Relaxed structures: R3m MoS2(0001) on Fddd BaAu2P4(111)

7 cells of MoS2(0001) on 1 of BaAu2P4(111), with [10-10] along [1-10]; the film is strained by +4.5% and −3.1% in the plane and +0.2% along its normal. The learned potential PET-MAD placed the film on the substrate, for up to three pairs of terminations. DFT then relaxed up to 6 Å on each side of the interface, with the rest of the substrate held and the rest of the film rigid, and the same atoms of each slab alone.

The interface (20 Au, 10 Ba, 28 Mo, 40 P and 56 S atoms), relaxed in r2SCAN+rVV10:
154
Lattice="5.5135 0 0 1.9262 11.2427 0 0 0 64" pbc="T T F"
Au 3.5 3.47 7.545
P 3.28 9.191 7.724
Ba 6.294 5.091 8.383
Au 6.766 8.537 8.523
P 0.468 1.194 9.069
P 4.553 8.512 9.233
P 2.473 1.011 9.882
P 3.22 3.056 9.858
P 3.869 6.628 10.128
P 5.318 2.824 10.381
Au 1.726 6.766 11.065
Ba 6.921 10.262 11.47
P 5.085 6.342 11.916
Au 2.302 0.798 12.255
Au 5.156 2.35 12.668
Ba 2.456 4.302 13.114
P 4.622 8.168 13.093
Au 2.456 7.777 13.95
P 2.228 0.104 14.515
P 5.804 7.736 14.89
P 4.984 2.091 14.992
P 6.272 11.213 15.069
P 5.453 5.568 15.171
P 1.589 1.957 15.547
Au 3.287 5.527 16.112
Ba 3.287 9.002 16.948
P 1.121 5.135 16.968
Au 6.044 10.841 17.39
Au 1.361 1.234 17.783
Ba 4.117 3.073 18.226
P 6.283 6.939 18.205
Au 4.117 6.548 19.061
P 5.815 10.118 19.626
P 1.952 6.507 20.002
P 1.132 0.861 20.104
P 2.42 9.984 20.181
P 1.6 4.338 20.283
P 3.251 0.728 20.659
Au 4.948 4.298 21.224
P 2.782 3.906 22.08
Ba 4.948 7.773 22.059
Au 2.191 9.612 22.502
Au 3.022 0.004 22.895
Ba 5.779 1.844 23.337
P 2.431 5.71 23.317
Au 5.779 5.318 24.173
P 1.962 8.888 24.738
P 3.613 5.278 25.113
P 4.719 10.875 25.216
P 4.081 8.755 25.292
P 3.261 3.109 25.395
P 6.838 10.741 25.77
Au 1.096 3.069 26.335
P 4.443 2.677 27.192
Ba 6.609 6.543 27.171
Au 3.779 8.489 27.616
Au 6.558 9.951 27.996
Ba 1.879 0.589 28.319
P 4.174 4.409 28.563
Au 1.991 3.951 29.328
P 3.349 7.956 29.861
P 4.916 1.549 30.334
P 5.38 3.733 30.322
P 6.07 9.617 30.29
P 5.434 7.502 30.395
Au 2.814 1.26 31.296
P 2.496 9.506 31.31
P 0.67 0.488 31.819
Ba 2.941 5.367 32.059
Au 5.258 7.761 32.683
S 2.879 0.25 34.864
S 5.516 1.862 34.862
S 2.633 3.468 34.856
S 5.279 5.077 34.864
S 2.387 6.701 34.906
S 2.159 9.904 34.887
S 5.04 8.27 34.961
Mo 1.037 0.285 36.413
Mo 3.678 1.882 36.401
Mo 0.792 3.488 36.41
Mo 3.442 5.091 36.419
Mo 5.847 9.94 36.437
Mo 6.074 6.675 36.455
Mo 3.171 8.331 36.45
S 2.636 3.457 37.944
S 2.876 0.275 37.961
S 5.51 1.864 37.952
S 5.269 5.046 37.976
S 2.408 6.667 37.983
S 5.039 8.291 37.976
S 2.163 9.92 37.985
S 4.721 0.15 41.03
S 1.846 1.756 41.03
S 4.484 3.362 41.03
S 1.608 4.968 41.03
S 4.246 6.574 41.03
S 6.885 8.181 41.03
S 4.009 9.787 41.03
Mo 2.88 0.172 42.58
Mo 5.518 1.778 42.58
Mo 2.643 3.384 42.58
Mo 5.281 4.99 42.58
Mo 2.405 6.596 42.58
Mo 5.043 8.202 42.58
Mo 2.168 9.808 42.58
S 4.719 0.154 44.13
S 1.844 1.76 44.13
S 4.482 3.366 44.13
S 1.606 4.972 44.13
S 4.245 6.579 44.13
S 6.883 8.185 44.13
S 4.007 9.791 44.13
S 1.045 0.15 47.243
S 3.683 1.756 47.243
S 0.808 3.362 47.243
S 3.446 4.968 47.243
S 6.084 6.574 47.243
S 3.209 8.181 47.243
S 5.847 9.787 47.243
Mo 4.718 0.172 48.793
Mo 1.842 1.778 48.793
Mo 4.48 3.384 48.793
Mo 1.605 4.99 48.793
Mo 4.243 6.596 48.793
Mo 6.881 8.202 48.793
Mo 4.006 9.808 48.793
S 1.043 0.154 50.343
S 3.682 1.76 50.343
S 0.806 3.366 50.343
S 3.444 4.972 50.343
S 6.082 6.579 50.343
S 3.207 8.185 50.343
S 5.845 9.791 50.343
S 2.877 0.063 53.376
S 5.515 1.669 53.376
S 2.639 3.275 53.376
S 5.277 4.881 53.376
S 2.402 6.487 53.376
S 5.04 8.093 53.376
S 2.165 9.699 53.376
Mo 1.036 0.086 54.924
Mo 3.674 1.692 54.924
Mo 0.799 3.299 54.924
Mo 3.437 4.905 54.924
Mo 6.075 6.511 54.924
Mo 3.199 8.117 54.924
Mo 5.838 9.723 54.924
S 2.875 0.067 56.474
S 5.513 1.673 56.474
S 2.638 3.28 56.474
S 5.276 4.886 56.474
S 2.4 6.492 56.474
S 5.038 8.098 56.474
S 2.163 9.704 56.474

The strained slab of R3m MoS2(0001) alone (28 Mo and 56 S atoms), relaxed in r2SCAN+rVV10:
84
Lattice="5.5135 0 0 1.9262 11.2427 0 0 0 35.84" pbc="T T F"
S 2.876 0.258 7.13
S 5.514 1.864 7.13
S 2.639 3.47 7.13
S 5.277 5.076 7.13
S 2.401 6.682 7.13
S 5.04 8.288 7.13
S 2.164 9.894 7.13
Mo 1.036 0.275 8.679
Mo 3.675 1.882 8.679
Mo 0.799 3.488 8.679
Mo 3.437 5.094 8.679
Mo 6.075 6.7 8.679
Mo 3.2 8.306 8.679
Mo 5.838 9.912 8.679
S 2.877 0.256 10.227
S 5.515 1.862 10.227
S 2.64 3.468 10.227
S 5.278 5.074 10.227
S 2.402 6.68 10.227
S 5.04 8.286 10.227
S 2.165 9.893 10.227
S 4.714 0.188 13.266
S 1.838 1.794 13.266
S 4.476 3.4 13.266
S 1.601 5.006 13.266
S 4.239 6.612 13.266
S 6.877 8.218 13.266
S 4.002 9.824 13.266
Mo 2.873 0.209 14.816
Mo 5.511 1.815 14.816
Mo 2.635 3.421 14.816
Mo 5.273 5.027 14.816
Mo 2.398 6.634 14.816
Mo 5.036 8.24 14.816
Mo 2.16 9.846 14.816
S 4.712 0.192 16.366
S 1.836 1.798 16.366
S 4.474 3.404 16.366
S 1.599 5.01 16.366
S 4.237 6.616 16.366
S 6.875 8.222 16.366
S 4 9.828 16.366
S 1.038 0.188 19.479
S 3.676 1.794 19.479
S 0.801 3.4 19.479
S 3.439 5.006 19.479
S 6.077 6.612 19.479
S 3.202 8.218 19.479
S 5.84 9.824 19.479
Mo 4.71 0.209 21.029
Mo 1.835 1.815 21.029
Mo 4.473 3.421 21.029
Mo 1.598 5.027 21.029
Mo 4.236 6.634 21.029
Mo 6.874 8.24 21.029
Mo 3.998 9.846 21.029
S 1.036 0.192 22.579
S 3.674 1.798 22.579
S 0.799 3.404 22.579
S 3.437 5.01 22.579
S 6.075 6.616 22.579
S 3.2 8.222 22.579
S 5.838 9.828 22.579
S 2.869 0.1 25.612
S 5.508 1.706 25.612
S 2.632 3.313 25.612
S 5.27 4.919 25.612
S 2.395 6.525 25.612
S 5.033 8.131 25.612
S 2.158 9.737 25.612
Mo 1.029 0.124 27.16
Mo 3.667 1.73 27.16
Mo 0.791 3.336 27.16
Mo 3.429 4.942 27.16
Mo 6.068 6.548 27.16
Mo 3.192 8.155 27.16
Mo 5.83 9.761 27.16
S 2.868 0.105 28.71
S 5.506 1.711 28.71
S 2.63 3.317 28.71
S 5.269 4.923 28.71
S 2.393 6.529 28.71
S 5.031 8.135 28.71
S 2.156 9.742 28.71

The interface (20 Au, 10 Ba, 28 Mo, 40 P and 56 S atoms), relaxed in r2SCAN+rVV10:
154
Lattice="5.5135 0 0 1.9262 11.2427 0 0 0 64" pbc="T T F"
Au 0.475 2.021 7.352
P 3.309 9.566 7.987
Ba 6.408 5.315 8.494
Au 6.781 8.837 8.705
P 4.582 8.834 9.489
P 0.467 1.458 9.563
P 3.194 3.546 9.903
P 2.58 1.452 10.076
P 3.921 6.835 10.147
P 5.243 3.307 10.57
Au 1.791 6.881 11.156
Ba 6.9 10.236 11.824
P 5.125 6.404 11.936
Au 2.292 0.895 12.356
Au 5.155 2.462 12.76
Ba 2.456 4.302 13.189
P 4.622 8.168 13.168
Au 2.456 7.777 14.024
P 2.228 0.104 14.59
P 5.804 7.736 14.965
P 4.984 2.091 15.067
P 6.272 11.213 15.144
P 5.453 5.568 15.246
P 1.589 1.957 15.622
Au 3.287 5.527 16.187
P 1.121 5.135 17.043
Ba 3.287 9.002 17.023
Au 6.044 10.841 17.465
Au 1.361 1.234 17.858
Ba 4.117 3.073 18.3
P 6.283 6.939 18.28
Au 4.117 6.548 19.136
P 5.815 10.118 19.701
P 1.952 6.507 20.077
P 1.132 0.861 20.179
P 2.42 9.984 20.256
P 1.6 4.338 20.358
P 3.251 0.728 20.733
Au 4.948 4.298 21.299
Ba 4.948 7.773 22.134
P 2.782 3.906 22.155
Au 2.191 9.612 22.576
Au 3.022 0.004 22.97
Ba 5.779 1.844 23.412
P 2.431 5.71 23.391
Au 5.779 5.318 24.247
P 1.962 8.888 24.813
P 3.613 5.278 25.188
P 4.719 10.875 25.291
P 4.081 8.755 25.367
P 3.261 3.109 25.469
P 6.838 10.741 25.845
Au 1.096 3.069 26.41
Ba 6.609 6.543 27.246
P 4.443 2.677 27.266
Au 3.935 8.331 27.662
Au 6.728 9.949 28.089
Ba 2.061 0.591 28.535
P 4.008 4.471 28.511
Au 1.85 4.023 29.361
P 3.898 7.556 29.874
P 5.206 4.074 30.302
P 6.581 9.43 30.397
P 5.96 7.319 30.54
P 3.224 9.472 30.778
P 4.529 2.084 30.919
Au 2.335 1.924 31.604
Ba 2.798 5.628 32.142
P 0.289 1.037 32.18
Au 3.83 8.995 32.923
S 2.038 3.8 35.039
S 4.678 5.415 35.041
S 2.272 0.59 35.071
S 4.916 2.183 35.05
S 1.796 7.04 35.078
S 7.059 10.234 35.091
S 4.423 8.646 35.153
Mo 0.431 0.618 36.618
Mo 3.074 2.227 36.602
Mo 5.71 3.817 36.587
Mo 2.834 5.431 36.6
Mo 5.475 7.024 36.619
Mo 2.567 8.66 36.654
Mo 5.236 10.284 36.656
S 4.912 2.21 38.149
S 2.03 3.805 38.136
S 4.672 5.389 38.141
S 2.269 0.624 38.172
S 1.794 6.995 38.167
S 4.437 8.618 38.173
S 7.074 10.253 38.193
S 4.12 0.489 41.228
S 1.245 2.095 41.228
S 3.883 3.701 41.228
S 1.008 5.307 41.228
S 3.646 6.913 41.228
S 6.284 8.519 41.228
S 3.408 10.126 41.228
Mo 2.279 0.51 42.778
Mo 4.917 2.117 42.778
Mo 2.042 3.723 42.778
Mo 4.68 5.329 42.778
Mo 1.804 6.935 42.778
Mo 4.442 8.541 42.778
Mo 7.081 10.147 42.778
S 4.118 0.493 44.328
S 1.243 2.099 44.328
S 3.881 3.705 44.328
S 1.006 5.311 44.328
S 3.644 6.917 44.328
S 6.282 8.524 44.328
S 3.406 10.13 44.328
S 0.445 0.489 47.441
S 3.083 2.095 47.441
S 5.721 3.701 47.441
S 2.845 5.307 47.441
S 5.483 6.913 47.441
S 2.608 8.519 47.441
S 5.246 10.126 47.441
Mo 4.117 0.51 48.991
Mo 1.241 2.117 48.991
Mo 3.88 3.723 48.991
Mo 1.004 5.329 48.991
Mo 3.642 6.935 48.991
Mo 6.28 8.541 48.991
Mo 3.405 10.147 48.991
S 0.443 0.493 50.541
S 3.081 2.099 50.541
S 5.719 3.705 50.541
S 2.844 5.311 50.541
S 5.482 6.917 50.541
S 2.606 8.524 50.541
S 5.244 10.13 50.541
S 2.276 0.402 53.574
S 4.914 2.008 53.574
S 2.039 3.614 53.574
S 4.677 5.22 53.574
S 1.801 6.826 53.574
S 4.439 8.432 53.574
S 7.078 10.038 53.574
Mo 0.435 0.425 55.122
Mo 3.073 2.031 55.122
Mo 5.711 3.638 55.122
Mo 2.836 5.244 55.122
Mo 5.474 6.85 55.122
Mo 2.599 8.456 55.122
Mo 5.237 10.062 55.122
S 2.274 0.406 56.673
S 4.912 2.012 56.673
S 2.037 3.618 56.673
S 4.675 5.224 56.673
S 1.8 6.831 56.673
S 4.438 8.437 56.673
S 7.076 10.043 56.673

The interface (20 Au, 10 Ba, 28 Mo, 40 P and 56 S atoms), relaxed in r2SCAN+rVV10:
154
Lattice="5.5135 0 0 1.9262 11.2427 0 0 0 64" pbc="T T F"
Ba 3.819 0.257 7.301
P 3.291 9.38 7.636
Au 3.313 3.715 7.673
Au 6.753 8.671 8.465
P 0.64 1.189 9.185
P 4.542 8.723 9.248
P 3.421 3.193 9.891
P 2.655 1.099 9.961
P 3.82 6.772 9.953
P 5.539 2.981 10.314
Au 1.653 6.793 10.812
Ba 7.093 10.14 11.601
P 5.033 6.391 11.729
Au 2.43 0.801 12.248
Au 5.19 2.382 12.577
Ba 2.456 4.302 13.043
P 4.622 8.168 13.022
Au 2.456 7.777 13.879
P 2.228 0.104 14.444
P 5.804 7.736 14.819
P 4.984 2.091 14.921
P 6.272 11.213 14.998
P 5.453 5.568 15.1
P 1.589 1.957 15.476
Au 3.287 5.527 16.041
P 1.121 5.135 16.898
Ba 3.287 9.002 16.877
Au 6.044 10.841 17.319
Au 1.361 1.234 17.712
P 6.283 6.939 18.134
Ba 4.117 3.073 18.155
Au 4.117 6.548 18.99
P 5.815 10.118 19.555
P 1.952 6.507 19.931
P 1.132 0.861 20.033
P 2.42 9.984 20.11
P 1.6 4.338 20.212
P 3.251 0.728 20.587
Au 4.948 4.298 21.153
P 2.782 3.906 22.009
Ba 4.948 7.773 21.988
Au 2.191 9.612 22.431
Au 3.022 0.004 22.824
P 2.431 5.71 23.245
Ba 5.779 1.844 23.266
Au 5.779 5.318 24.102
P 1.962 8.888 24.667
P 3.613 5.278 25.043
P 4.719 10.875 25.145
P 4.081 8.755 25.221
P 3.261 3.109 25.324
P 6.838 10.741 25.699
Au 1.096 3.069 26.264
P 4.443 2.677 27.121
Ba 6.609 6.543 27.1
Au 3.891 8.37 27.567
Au 6.561 9.856 27.848
P 4.076 4.526 28.3
Ba 1.835 0.581 28.389
Au 1.948 4.148 29.216
P 3.548 7.631 29.799
P 5.297 4.26 30.09
P 6.388 9.387 30.109
P 5.607 7.322 30.475
P 4.659 2.273 30.685
P 2.888 9.446 30.863
Au 2.45 2.139 31.323
P 0.403 1.331 32.044
Ba 5.316 10.604 32.624
Au 5.324 6.854 32.732
S 5.232 2.846 35.102
S 2.369 4.471 35.084
S 5.012 6.123 35.082
S 2.112 7.714 35.149
S 2.576 1.253 35.154
S 4.726 9.26 35.248
S 1.867 10.873 35.186
Mo 6.04 4.483 36.626
Mo 3.149 6.104 36.641
Mo 0.733 1.291 36.688
Mo 3.395 2.902 36.655
Mo 5.81 7.689 36.711
Mo 2.888 9.302 36.749
Mo 5.54 10.927 36.736
S 2.581 1.297 38.231
S 5.229 2.891 38.203
S 2.349 4.476 38.182
S 4.989 6.036 38.188
S 2.125 7.639 38.254
S 4.756 9.274 38.272
S 1.871 10.918 38.267
S 4.432 1.148 41.294
S 1.557 2.754 41.294
S 4.195 4.36 41.294
S 1.319 5.966 41.294
S 3.957 7.572 41.294
S 6.595 9.178 41.294
S 3.72 10.784 41.294
Mo 2.591 1.169 42.844
Mo 5.229 2.775 42.844
Mo 2.353 4.381 42.844
Mo 4.992 5.988 42.844
Mo 2.116 7.594 42.844
Mo 4.754 9.2 42.844
Mo 1.879 10.806 42.844
S 4.43 1.152 44.394
S 1.555 2.758 44.394
S 4.193 4.364 44.394
S 1.317 5.97 44.394
S 3.955 7.576 44.394
S 6.594 9.182 44.394
S 3.718 10.788 44.394
S 0.756 1.148 47.508
S 3.394 2.754 47.508
S 6.032 4.36 47.508
S 3.157 5.966 47.508
S 5.795 7.572 47.508
S 2.92 9.178 47.508
S 5.558 10.784 47.508
Mo 4.428 1.169 49.057
Mo 1.553 2.775 49.057
Mo 4.191 4.381 49.057
Mo 1.316 5.988 49.057
Mo 3.954 7.594 49.057
Mo 6.592 9.2 49.057
Mo 3.717 10.806 49.057
S 0.754 1.152 50.608
S 3.392 2.758 50.608
S 6.031 4.364 50.608
S 3.155 5.97 50.608
S 5.793 7.576 50.608
S 2.918 9.182 50.608
S 5.556 10.788 50.608
S 2.588 1.06 53.64
S 5.226 2.667 53.64
S 2.35 4.273 53.64
S 4.988 5.879 53.64
S 2.113 7.485 53.64
S 4.751 9.091 53.64
S 1.876 10.697 53.64
Mo 0.747 1.084 55.189
Mo 3.385 2.69 55.189
Mo 6.023 4.296 55.189
Mo 3.148 5.902 55.189
Mo 5.786 7.508 55.189
Mo 2.91 9.114 55.189
Mo 5.548 10.721 55.189
S 2.586 1.065 56.739
S 5.224 2.671 56.739
S 2.349 4.277 56.739
S 4.987 5.883 56.739
S 2.111 7.489 56.739
S 4.749 9.095 56.739
S 1.874 10.702 56.739
